Relaxed structures: Fm-3m LuS(100) on I4/mmm MoSi2(110)

6 cells of LuS(100) on 5 of MoSi2(110), with [01-1] along [001]; the film is strained by +3.5% and −0.2% in the plane and −0.2% along its normal. The learned potential PET-MAD placed the film on the substrate, for up to three pairs of terminations. DFT then relaxed up to 6 Å on each side of the interface, with the rest of the substrate held and the rest of the film rigid, and the same atoms of each slab alone.

The interface (30 Lu, 30 Mo, 30 S and 60 Si atoms), relaxed in r2SCAN+rVV10:
150
Lattice="-6.7666 3.9146 0 -9.045 -7.8293 0 0 0 38.4" pbc="T T F"
Si -10.152 -7.18 6.809
Si -14.7 -4.551 6.811
Si -10.184 -4.551 6.811
Si -5.668 -4.551 6.811
Si -12.403 -3.265 6.809
Si -7.887 -3.265 6.809
Si -7.919 -0.636 6.811
Si -3.404 -0.636 6.811
Si -10.138 0.65 6.809
Si -5.622 0.65 6.809
Mo -12.424 -5.867 6.893
Mo -7.909 -5.867 6.893
Mo -10.16 -1.953 6.893
Mo -5.644 -1.953 6.893
Mo -7.895 1.962 6.893
Si -13.545 -5.224 9.038
Si -9.03 -5.224 9.038
Si -13.561 -2.603 9.037
Si -9.045 -2.603 9.037
Si -4.529 -2.603 9.037
Si -11.28 -1.309 9.038
Si -6.765 -1.309 9.038
Si -2.249 -1.309 9.038
Si -6.78 1.311 9.037
Si -2.265 1.311 9.037
Mo -9.044 -7.829 9.079
Mo -11.295 -3.914 9.079
Mo -6.779 -3.914 9.079
Mo -9.03 0.001 9.079
Mo -4.514 0.001 9.079
Mo -7.913 -5.872 11.304
Si -10.179 -4.561 11.304
Si -5.663 -4.561 11.304
Si -12.413 -3.268 11.304
Si -7.898 -3.268 11.304
Mo -10.164 -1.957 11.304
Mo -5.648 -1.957 11.304
Si -7.914 -0.646 11.304
Si -3.398 -0.646 11.304
Si -10.149 0.646 11.304
Si -5.633 0.646 11.304
Si -1.117 0.646 11.304
Mo -7.899 1.957 11.304
Mo -3.383 1.957 11.304
Si -5.649 3.268 11.304
Mo -6.78 -3.915 13.545
Si -9.044 -2.605 13.525
Si -11.283 -1.309 13.525
Si -11.309 -6.516 13.558
Si -13.544 -5.223 13.558
Si -9.033 -5.231 13.566
Mo -11.297 -3.917 13.568
Si -13.565 -2.61 13.566
Si -4.527 -2.598 13.566
Si -6.761 -1.305 13.566
Si -2.251 -1.313 13.558
Mo -9.03 0.003 13.568
Mo -4.511 0.008 13.573
Si -6.783 1.308 13.558
Mo -6.771 3.907 13.573
Si -10.149 -7.183 15.847
Mo -12.421 -5.859 15.831
Mo -7.928 -5.9 15.82
Si -14.701 -4.551 15.847
Si -5.671 -4.556 15.755
Si -7.888 -3.273 15.755
Mo -10.163 -1.957 15.752
Mo -5.631 -1.929 15.82
Si -3.41 -0.647 15.847
Si -5.625 0.636 15.847
Mo -7.905 1.945 15.831
Si -10.175 -4.57 15.871
Si -12.422 -3.27 15.871
Si -7.904 -0.645 15.87
Si -10.152 0.656 15.872
Si -9.032 -2.611 17.837
Si -11.294 -1.303 17.837
Mo -6.779 -3.914 17.876
Si -2.257 -1.299 18.008
Si -6.768 1.311 18.008
Si -2.257 1.3 18.008
Si -4.513 2.603 18.009
Mo -11.287 -3.899 18.117
Mo -9.038 -0.015 18.117
Mo -4.51 0.011 18.087
Mo -6.771 3.904 18.088
Si -8.959 -5.185 18.185
Si -4.599 -2.644 18.186
Si -13.561 -2.526 18.181
Si -6.764 -1.389 18.181
Lu -8.332 -3.016 20.378
Lu -11.988 -0.896 20.379
Lu -10.282 -6.111 20.563
Lu -13.703 -4.133 20.562
Lu -3.272 -1.717 20.562
Lu -6.618 0.22 20.561
S -11.076 -3.536 20.807
S -9.245 -0.377 20.807
S -3.963 0.94 20.832
S -7.312 2.977 20.83
S -7.72 -5.549 21.126
S -5.833 -2.278 21.126
S -10.381 -6.195 23.441
S -13.722 -4.262 23.442
S -3.171 -1.631 23.441
S -6.596 0.35 23.442
Lu -11.113 -3.61 23.497
S -8.478 -2.928 23.475
S -11.84 -0.984 23.475
Lu -9.205 -0.302 23.497
Lu -3.972 0.939 23.505
Lu -7.301 2.979 23.505
Lu -7.734 -5.566 23.618
Lu -5.817 -2.26 23.618
Lu -10.354 -6.197 26.182
S -7.719 -5.544 26.182
Lu -13.737 -4.239 26.182
S -11.102 -3.587 26.182
Lu -8.467 -2.934 26.182
S -5.832 -2.282 26.182
Lu -3.196 -1.629 26.182
Lu -11.85 -0.977 26.182
S -9.215 -0.325 26.182
Lu -6.58 0.328 26.182
S -3.944 0.98 26.182
S -7.328 2.938 26.182
S -10.354 -6.194 28.813
S -13.737 -4.237 28.813
S -8.467 -2.932 28.813
S -3.196 -1.627 28.813
S -11.85 -0.975 28.813
S -6.579 0.33 28.813
Lu -7.719 -5.543 28.87
Lu -11.102 -3.585 28.87
Lu -5.831 -2.28 28.87
Lu -9.215 -0.323 28.87
Lu -3.944 0.982 28.87
Lu -7.327 2.939 28.87
Lu -10.353 -6.198 31.369
Lu -13.736 -4.24 31.369
Lu -8.466 -2.935 31.369
Lu -3.195 -1.63 31.369
Lu -11.849 -0.978 31.369
Lu -6.579 0.327 31.369
S -7.716 -5.544 31.664
S -11.1 -3.586 31.664
S -5.829 -2.281 31.664
S -9.213 -0.324 31.664
S -3.942 0.981 31.664
S -7.325 2.938 31.664

The strained slab of Fm-3m LuS(100) alone (30 Lu and 30 S atoms), relaxed in r2SCAN+rVV10:
60
Lattice="-6.7666 3.9146 0 -9.045 -7.8293 0 0 0 24" pbc="T T F"
S -7.716 -5.541 6.533
S -11.099 -3.583 6.533
S -5.829 -2.279 6.533
S -9.212 -0.321 6.533
S -3.942 0.984 6.533
S -7.325 2.941 6.533
Lu -10.351 -6.193 6.873
Lu -13.734 -4.236 6.873
Lu -8.464 -2.931 6.873
Lu -3.193 -1.626 6.873
Lu -11.847 -0.974 6.873
Lu -6.577 0.331 6.873
Lu -7.715 -5.541 9.295
Lu -11.1 -3.583 9.295
Lu -5.828 -2.278 9.295
Lu -9.212 -0.321 9.295
Lu -3.942 0.984 9.295
Lu -7.324 2.941 9.295
S -10.351 -6.193 9.397
S -13.734 -4.236 9.397
S -8.464 -2.931 9.397
S -3.193 -1.626 9.397
S -11.847 -0.973 9.397
S -6.577 0.331 9.397
Lu -10.351 -6.193 12.002
S -7.715 -5.541 12.002
Lu -13.734 -4.236 12.002
S -11.099 -3.583 12.002
Lu -8.463 -2.931 12.002
S -5.828 -2.279 12.002
Lu -3.193 -1.626 12.002
Lu -11.847 -0.974 12.002
S -9.211 -0.321 12.002
Lu -6.576 0.331 12.002
S -3.941 0.984 12.002
S -7.324 2.941 12.002
S -10.351 -6.191 14.632
S -13.734 -4.234 14.632
S -8.463 -2.929 14.632
S -3.193 -1.624 14.632
S -11.846 -0.972 14.632
S -6.576 0.333 14.632
Lu -7.715 -5.539 14.689
Lu -11.098 -3.582 14.689
Lu -5.828 -2.277 14.689
Lu -9.211 -0.32 14.689
Lu -3.941 0.985 14.689
Lu -7.324 2.942 14.689
Lu -10.35 -6.194 17.188
Lu -13.733 -4.237 17.188
Lu -8.462 -2.932 17.188
Lu -3.192 -1.627 17.188
Lu -11.846 -0.975 17.188
Lu -6.575 0.33 17.188
S -7.713 -5.54 17.483
S -11.096 -3.583 17.483
S -5.826 -2.278 17.483
S -9.209 -0.321 17.483
S -3.939 0.984 17.483
S -7.322 2.941 17.483
